Relaxed structures from a DFT study of an ordered alloy with Sc on 1 of 8 Al sites in AlN (P63mc); wurtzite structure, neutral Al7ScN8 cell of symmetry P3m1, in tension along [0001]

They can include metastable forms, forms that only their symmetry keeps from distorting, and reference structures, such as a clean host or a free molecule. Many lattices were held, and may come from another functional.

The crystal with its guest (Al7ScN8), relaxed in r2SCAN with its tensile strain held at 1% and its other strains free:
{"group": "P3m1", "cell": {"a": 6.308, "c": 5.059}, "sites": [["Al", "1c", "2/3", "1/3", 0.5039], ["Al", "3d", 0.1635, 0.3271, 0.4998], ["Al", "3d", 0.3318, 0.1659, 0.003], ["N", "1b", "1/3", "2/3", 0.5869], ["N", "1c", "2/3", "1/3", 0.1223], ["N", "3d", 0.1558, 0.3115, 0.1272], ["N", "3d", 0.3345, 0.1673, 0.6242], ["Sc", "1b", "1/3", "2/3", 0.0084]]}

The crystal with its guest (Al7ScN8), relaxed in r2SCAN with its tensile strain held at 2.5% and its other strains free:
{"group": "P3m1", "cell": {"a": 6.289, "c": 5.134}, "sites": [["Al", "1a", 0, 0, 0.4968], ["Al", "3d", 0.0059, 0.503, 0.5018], ["Al", "3d", 0.1675, 0.335, 0.998], ["N", "1a", 0, 0, 0.8762], ["N", "1c", "2/3", "1/3", 0.4122], ["N", "3d", 0.0212, 0.5106, 0.8711], ["N", "3d", 0.1662, 0.3324, 0.3742], ["Sc", "1c", "2/3", "1/3", 0.9957]]}

The crystal with its guest (Al7ScN8), relaxed in r2SCAN with its tensile strain held at 5% and its other strains free:
{"group": "P3m1", "cell": {"a": 6.26, "c": 5.259}, "sites": [["Al", "1b", "1/3", "2/3", 0.5026], ["Al", "3d", 0.3388, 0.1694, 0.496], ["Al", "3d", 0.5009, 0.0017, 0.001], ["N", "1a", 0, 0, 0.589], ["N", "1b", "1/3", "2/3", 0.1258], ["N", "3d", 0.0006, 0.5003, 0.6278], ["N", "3d", 0.3533, 0.1767, 0.1314], ["Sc", "1a", 0, 0, 0.998]]}

The crystal with its guest (Al7ScN8), relaxed in r2SCAN with its tensile strain held at 7.5% and its other strains free:
{"group": "P3m1", "cell": {"a": 6.236, "c": 5.384}, "sites": [["Al", "1a", 0, 0, 0.503], ["Al", "3d", 0.0049, 0.5025, 0.4943], ["Al", "3d", 0.1676, 0.3351, 0.0009], ["N", "1a", 0, 0, 0.1267], ["N", "1c", "2/3", "1/3", 0.5894], ["N", "3d", 0.0187, 0.5093, 0.1332], ["N", "3d", 0.1665, 0.3331, 0.6291], ["Sc", "1c", "2/3", "1/3", 0.9927]]}

The crystal with its guest (Al7ScN8), relaxed in r2SCAN with its tensile strain held at 10% and its other strains free:
{"group": "P3m1", "cell": {"a": 6.219, "c": 5.509}, "sites": [["Al", "1c", "2/3", "1/3", 0.505], ["Al", "3d", 0.1644, 0.3288, 0.4932], ["Al", "3d", 0.3317, 0.1658, 0.0018], ["N", "1b", "1/3", "2/3", 0.5884], ["N", "1c", "2/3", "1/3", 0.127], ["N", "3d", 0.158, 0.316, 0.134], ["N", "3d", 0.3332, 0.1666, 0.6295], ["Sc", "1b", "1/3", "2/3", 0.9881]]}

The crystal with its guest (Al7ScN8), relaxed in r2SCAN with its tensile strain held at 12.5% and its other strains free:
{"group": "P3m1", "cell": {"a": 6.207, "c": 5.635}, "sites": [["Al", "1c", "2/3", "1/3", 0.5086], ["Al", "3d", 0.1646, 0.3292, 0.4929], ["Al", "3d", 0.3315, 0.1657, 0.0042], ["N", "1b", "1/3", "2/3", 0.588], ["N", "1c", "2/3", "1/3", 0.1244], ["N", "3d", 0.1588, 0.3175, 0.134], ["N", "3d", 0.3327, 0.1664, 0.6279], ["Sc", "1b", "1/3", "2/3", 0.9856]]}

The crystal with its guest (Al7ScN8), relaxed in r2SCAN with its tensile strain held at 17.5% and its other strains free:
{"group": "P3m1", "cell": {"a": 6.21, "c": 5.885}, "sites": [["Al", "1a", 0, 0, 0.6577], ["Al", "3d", 0.0043, 0.5022, 0.4936], ["Al", "3d", 0.174, 0.3479, 0.9998], ["N", "1a", 0, 0, 0.9951], ["N", "1c", "2/3", "1/3", 0.5865], ["N", "3d", 0.0139, 0.507, 0.1331], ["N", "3d", 0.1736, 0.3472, 0.6279], ["Sc", "1c", "2/3", "1/3", 0.9815]]}

The crystal with its guest (Al7ScN8), relaxed in r2SCAN with its tensile strain held at 16.25% and its other strains free:
{"group": "P3m1", "cell": {"a": 6.197, "c": 5.822}, "sites": [["Al", "1b", "1/3", "2/3", 0.4761], ["Al", "3d", 0.3367, 0.1684, 0.5074], ["Al", "3d", 0.5011, 0.0022, 0.9875], ["N", "1a", 0, 0, 0.413], ["N", "1b", "1/3", "2/3", 0.887], ["N", "3d", 0.3464, 0.1732, 0.8663], ["N", "3d", 0.5012, 0.0024, 0.3786], ["Sc", "1a", 0, 0, 0.0202]]}

The crystal with its guest (Al7ScN8), relaxed in r2SCAN with its tensile strain held at 15% and its other strains free:
{"group": "P3m1", "cell": {"a": 6.198, "c": 5.76}, "sites": [["Al", "1a", 0, 0, 0.5193], ["Al", "3d", 0.0036, 0.5018, 0.4923], ["Al", "3d", 0.1677, 0.3354, 0.0088], ["N", "1a", 0, 0, 0.1165], ["N", "1c", "2/3", "1/3", 0.5872], ["N", "3d", 0.0141, 0.5071, 0.1342], ["N", "3d", 0.1677, 0.3353, 0.6246], ["Sc", "1c", "2/3", "1/3", 0.9812]]}

The crystal with its guest (Al7ScN8), relaxed in r2SCAN with its tensile strain held at 16.88% and its other strains free:
{"group": "P3m1", "cell": {"a": 6.199, "c": 5.854}, "sites": [["Al", "1a", 0, 0, 0.4714], ["Al", "3d", 0.003, 0.5015, 0.5074], ["Al", "3d", 0.1679, 0.3358, 0.9845], ["N", "1a", 0, 0, 0.8909], ["N", "1c", "2/3", "1/3", 0.4133], ["N", "3d", 0.0124, 0.5062, 0.8664], ["N", "3d", 0.1682, 0.3364, 0.3812], ["Sc", "1c", "2/3", "1/3", 0.0218]]}

The crystal with its guest (Al7ScN8), relaxed in r2SCAN with its tensile strain held at 15.95% and its other strains free:
{"group": "P3m1", "cell": {"a": 6.198, "c": 5.807}, "sites": [["Al", "1a", 0, 0, 0.5243], ["Al", "3d", 0.0034, 0.5017, 0.4922], ["Al", "3d", 0.1678, 0.3355, 0.0117], ["N", "1a", 0, 0, 0.1133], ["N", "1c", "2/3", "1/3", 0.5867], ["N", "3d", 0.0133, 0.5067, 0.1339], ["N", "3d", 0.1679, 0.3359, 0.6222], ["Sc", "1c", "2/3", "1/3", 0.9797]]}

The crystal with its guest (Al7ScN8), relaxed in r2SCAN with its tensile strain held at 15.64% and its other strains free:
{"group": "P3m1", "cell": {"a": 6.197, "c": 5.792}, "sites": [["Al", "1b", "1/3", "2/3", 0.5241], ["Al", "3d", 0.3366, 0.1683, 0.4921], ["Al", "3d", 0.5012, 0.0023, 0.0102], ["N", "1a", 0, 0, 0.5866], ["N", "1b", "1/3", "2/3", 0.113], ["N", "3d", 0.3469, 0.1734, 0.1341], ["N", "3d", 0.5013, 0.0026, 0.6235], ["Sc", "1a", 0, 0, 0.9804]]}

The crystal with its guest (Al7ScN8), relaxed in PBEsol with its tensile strain held at 1% and its other strains free:
{"group": "P3m1", "cell": {"a": 6.322, "c": 5.059}, "sites": [["Al", "1b", "1/3", "2/3", 0.5038], ["Al", "3d", 0.3394, 0.1697, 0.5004], ["Al", "3d", 0.5006, 0.0012, 0.003], ["N", "1a", 0, 0, 0.5893], ["N", "1b", "1/3", "2/3", 0.1219], ["N", "3d", 0.0013, 0.5006, 0.6236], ["N", "3d", 0.3538, 0.1769, 0.1265], ["Sc", "1a", 0, 0, 0.0084]]}

The crystal with its guest (Al7ScN8), relaxed in PBEsol with its tensile strain held at 2.5% and its other strains free:
{"group": "P3m1", "cell": {"a": 6.301, "c": 5.134}, "sites": [["Al", "1b", "1/3", "2/3", 0.5028], ["Al", "3d", 0.3391, 0.1696, 0.4987], ["Al", "3d", 0.5006, 0.0012, 0.002], ["N", "1a", 0, 0, 0.5902], ["N", "1b", "1/3", "2/3", 0.1236], ["N", "3d", 0.0011, 0.5005, 0.6254], ["N", "3d", 0.3533, 0.1766, 0.1284], ["Sc", "1a", 0, 0, 0.0042]]}

The crystal with its guest (Al7ScN8), relaxed in PBEsol with its tensile strain held at 5% and its other strains free:
{"group": "P3m1", "cell": {"a": 6.269, "c": 5.259}, "sites": [["Al", "1b", "1/3", "2/3", 0.5021], ["Al", "3d", 0.3386, 0.1693, 0.4963], ["Al", "3d", 0.5007, 0.0013, 0.0007], ["N", "1a", 0, 0, 0.5913], ["N", "1b", "1/3", "2/3", 0.1258], ["N", "3d", 0.0007, 0.5004, 0.6277], ["N", "3d", 0.3522, 0.1761, 0.131], ["Sc", "1a", 0, 0, 0.9978]]}

The crystal with its guest (Al7ScN8), relaxed in PBEsol with its tensile strain held at 7.5% and its other strains free:
{"group": "P3m1", "cell": {"a": 6.243, "c": 5.384}, "sites": [["Al", "1a", 0, 0, 0.502], ["Al", "3d", 0.0048, 0.5024, 0.4944], ["Al", "3d", 0.1673, 0.3347, 0.0004], ["N", "1a", 0, 0, 0.127], ["N", "1c", "2/3", "1/3", 0.5918], ["N", "3d", 0.0176, 0.5088, 0.1328], ["N", "3d", 0.1665, 0.333, 0.6293], ["Sc", "1c", "2/3", "1/3", 0.9926]]}

The crystal with its guest (Al7ScN8), relaxed in PBEsol with its tensile strain held at 10% and its other strains free:
{"group": "P3m1", "cell": {"a": 6.223, "c": 5.509}, "sites": [["Al", "1a", 0, 0, 0.5032], ["Al", "3d", 0.0044, 0.5022, 0.4931], ["Al", "3d", 0.1673, 0.3347, 0.001], ["N", "1a", 0, 0, 0.127], ["N", "1c", "2/3", "1/3", 0.5917], ["N", "3d", 0.0162, 0.5081, 0.134], ["N", "3d", 0.1667, 0.3334, 0.6299], ["Sc", "1c", "2/3", "1/3", 0.9881]]}

The crystal with its guest (Al7ScN8), relaxed in PBEsol with its tensile strain held at 12.5% and its other strains free:
{"group": "P3m1", "cell": {"a": 6.208, "c": 5.635}, "sites": [["Al", "1a", 0, 0, 0.494], ["Al", "3d", 0.004, 0.502, 0.5076], ["Al", "3d", 0.1674, 0.3347, 0.9978], ["N", "1a", 0, 0, 0.8735], ["N", "1c", "2/3", "1/3", 0.4092], ["N", "3d", 0.0147, 0.5074, 0.8655], ["N", "3d", 0.1669, 0.3339, 0.3705], ["Sc", "1c", "2/3", "1/3", 0.0152]]}

The crystal with its guest (Al7ScN8), relaxed in PBEsol with its tensile strain held at 15% and its other strains free:
{"group": "P3m1", "cell": {"a": 6.199, "c": 5.76}, "sites": [["Al", "1a", 0, 0, 0.5116], ["Al", "3d", 0.0036, 0.5018, 0.4925], ["Al", "3d", 0.1674, 0.3349, 0.0056], ["N", "1a", 0, 0, 0.1229], ["N", "1c", "2/3", "1/3", 0.5896], ["N", "3d", 0.0131, 0.5065, 0.1342], ["N", "3d", 0.1673, 0.3346, 0.6271], ["Sc", "1c", "2/3", "1/3", 0.9816]]}

The crystal with its guest (Al7ScN8), relaxed in PBEsol with its tensile strain held at 17.5% and its other strains free:
{"group": "P3m1", "cell": {"a": 6.201, "c": 5.885}, "sites": [["Al", "1c", "2/3", "1/3", 0.5256], ["Al", "3d", 0.1651, 0.3303, 0.4928], ["Al", "3d", 0.3312, 0.1656, 0.0132], ["N", "1b", "1/3", "2/3", 0.5886], ["N", "1c", "2/3", "1/3", 0.1119], ["N", "3d", 0.1612, 0.3224, 0.1332], ["N", "3d", 0.3303, 0.1651, 0.6206], ["Sc", "1b", "1/3", "2/3", 0.9782]]}

The crystal with its guest (Al7ScN8), relaxed in PBEsol with its tensile strain held at 15.95% and its other strains free:
{"group": "P3m1", "cell": {"a": 6.199, "c": 5.807}, "sites": [["Al", "1b", "1/3", "2/3", 0.4809], ["Al", "3d", 0.3367, 0.1684, 0.508], ["Al", "3d", 0.5009, 0.0019, 0.9918], ["N", "1a", 0, 0, 0.4107], ["N", "1b", "1/3", "2/3", 0.8829], ["N", "3d", 0.3455, 0.1727, 0.8657], ["N", "3d", 0.5011, 0.0022, 0.375], ["Sc", "1a", 0, 0, 0.02]]}

The crystal with its guest (Al7ScN8), relaxed in RPBE with its tensile strain held at 1% and its other strains free:
{"group": "P3m1", "cell": {"a": 6.389, "c": 5.132}, "sites": [["Al", "1a", 0, 0, 0.4961], ["Al", "3d", 0.0061, 0.5031, 0.5005], ["Al", "3d", 0.1675, 0.335, 0.9969], ["N", "1a", 0, 0, 0.8774], ["N", "1c", "2/3", "1/3", 0.4116], ["N", "3d", 0.0208, 0.5104, 0.873], ["N", "3d", 0.1661, 0.3322, 0.3756], ["Sc", "1c", "2/3", "1/3", 0.9927]]}

The crystal with its guest (Al7ScN8), relaxed in RPBE with its tensile strain held at 2.5% and its other strains free:
{"group": "P3m1", "cell": {"a": 6.37, "c": 5.208}, "sites": [["Al", "1b", "1/3", "2/3", 0.5032], ["Al", "3d", 0.3392, 0.1696, 0.498], ["Al", "3d", 0.5009, 0.0018, 0.0022], ["N", "1a", 0, 0, 0.5892], ["N", "1b", "1/3", "2/3", 0.124], ["N", "3d", 0.0009, 0.5005, 0.6258], ["N", "3d", 0.3535, 0.1768, 0.1287], ["Sc", "1a", 0, 0, 0.0033]]}

The crystal with its guest (Al7ScN8), relaxed in RPBE with its tensile strain held at 5% and its other strains free:
{"group": "P3m1", "cell": {"a": 6.341, "c": 5.335}, "sites": [["Al", "1b", "1/3", "2/3", 0.5028], ["Al", "3d", 0.3386, 0.1693, 0.4959], ["Al", "3d", 0.5009, 0.0019, 0.0013], ["N", "1a", 0, 0, 0.5901], ["N", "1b", "1/3", "2/3", 0.1257], ["N", "3d", 0.0006, 0.5003, 0.6277], ["N", "3d", 0.3524, 0.1762, 0.1311], ["Sc", "1a", 0, 0, 0.9973]]}

The crystal with its guest (Al7ScN8), relaxed in RPBE with its tensile strain held at 7.5% and its other strains free:
{"group": "P3m1", "cell": {"a": 6.318, "c": 5.462}, "sites": [["Al", "1a", 0, 0, 0.5037], ["Al", "3d", 0.0048, 0.5024, 0.4945], ["Al", "3d", 0.1676, 0.3352, 0.0014], ["N", "1a", 0, 0, 0.1266], ["N", "1c", "2/3", "1/3", 0.59], ["N", "3d", 0.0177, 0.5089, 0.1326], ["N", "3d", 0.1666, 0.3331, 0.6287], ["Sc", "1c", "2/3", "1/3", 0.9923]]}

The crystal with its guest (Al7ScN8), relaxed in RPBE with its tensile strain held at 10% and its other strains free:
{"group": "P3m1", "cell": {"a": 6.3, "c": 5.589}, "sites": [["Al", "1b", "1/3", "2/3", 0.5069], ["Al", "3d", 0.3377, 0.1688, 0.4932], ["Al", "3d", 0.5008, 0.0016, 0.0027], ["N", "1a", 0, 0, 0.5895], ["N", "1b", "1/3", "2/3", 0.1267], ["N", "3d", 0.3497, 0.1749, 0.1331], ["N", "3d", 0.5002, 0.0005, 0.6286], ["Sc", "1a", 0, 0, 0.988]]}

The crystal with its guest (Al7ScN8), relaxed in RPBE with its tensile strain held at 12.5% and its other strains free:
{"group": "P3m1", "cell": {"a": 6.289, "c": 5.716}, "sites": [["Al", "1a", 0, 0, 0.4888], ["Al", "3d", 0.0039, 0.502, 0.5068], ["Al", "3d", 0.1676, 0.3352, 0.9943], ["N", "1a", 0, 0, 0.8773], ["N", "1c", "2/3", "1/3", 0.4113], ["N", "3d", 0.0149, 0.5074, 0.8667], ["N", "3d", 0.1671, 0.3343, 0.3733], ["Sc", "1c", "2/3", "1/3", 0.0152]]}

The crystal with its guest (Al7ScN8), relaxed in RPBE with its tensile strain held at 15.62% and its other strains free:
{"group": "P3m1", "cell": {"a": 6.284, "c": 5.875}, "sites": [["Al", "1c", "2/3", "1/3", 0.5282], ["Al", "3d", 0.1651, 0.3301, 0.4929], ["Al", "3d", 0.331, 0.1655, 0.0138], ["N", "1b", "1/3", "2/3", 0.5875], ["N", "1c", "2/3", "1/3", 0.1096], ["N", "3d", 0.1605, 0.321, 0.1327], ["N", "3d", 0.3305, 0.1652, 0.6199], ["Sc", "1b", "1/3", "2/3", 0.9804]]}

The crystal with its guest (Al7ScN8), relaxed in RPBE with its tensile strain held at 14.31% and its other strains free:
{"group": "P3m1", "cell": {"a": 6.284, "c": 5.808}, "sites": [["Al", "1a", 0, 0, 0.5204], ["Al", "3d", 0.0036, 0.5018, 0.4929], ["Al", "3d", 0.1677, 0.3355, 0.0095], ["N", "1a", 0, 0, 0.1157], ["N", "1c", "2/3", "1/3", 0.5882], ["N", "3d", 0.0135, 0.5068, 0.1331], ["N", "3d", 0.1676, 0.3353, 0.6237], ["Sc", "1c", "2/3", "1/3", 0.9823]]}

The crystal with its guest (Al7ScN8), relaxed in RPBE with its tensile strain held at 15% and its other strains free:
{"group": "P3m1", "cell": {"a": 6.283, "c": 5.843}, "sites": [["Al", "1b", "1/3", "2/3", 0.4737], ["Al", "3d", 0.3366, 0.1683, 0.5074], ["Al", "3d", 0.5012, 0.0024, 0.989], ["N", "1a", 0, 0, 0.4124], ["N", "1b", "1/3", "2/3", 0.8891], ["N", "3d", 0.3463, 0.1731, 0.8669], ["N", "3d", 0.5013, 0.0027, 0.3775], ["Sc", "1a", 0, 0, 0.0185]]}
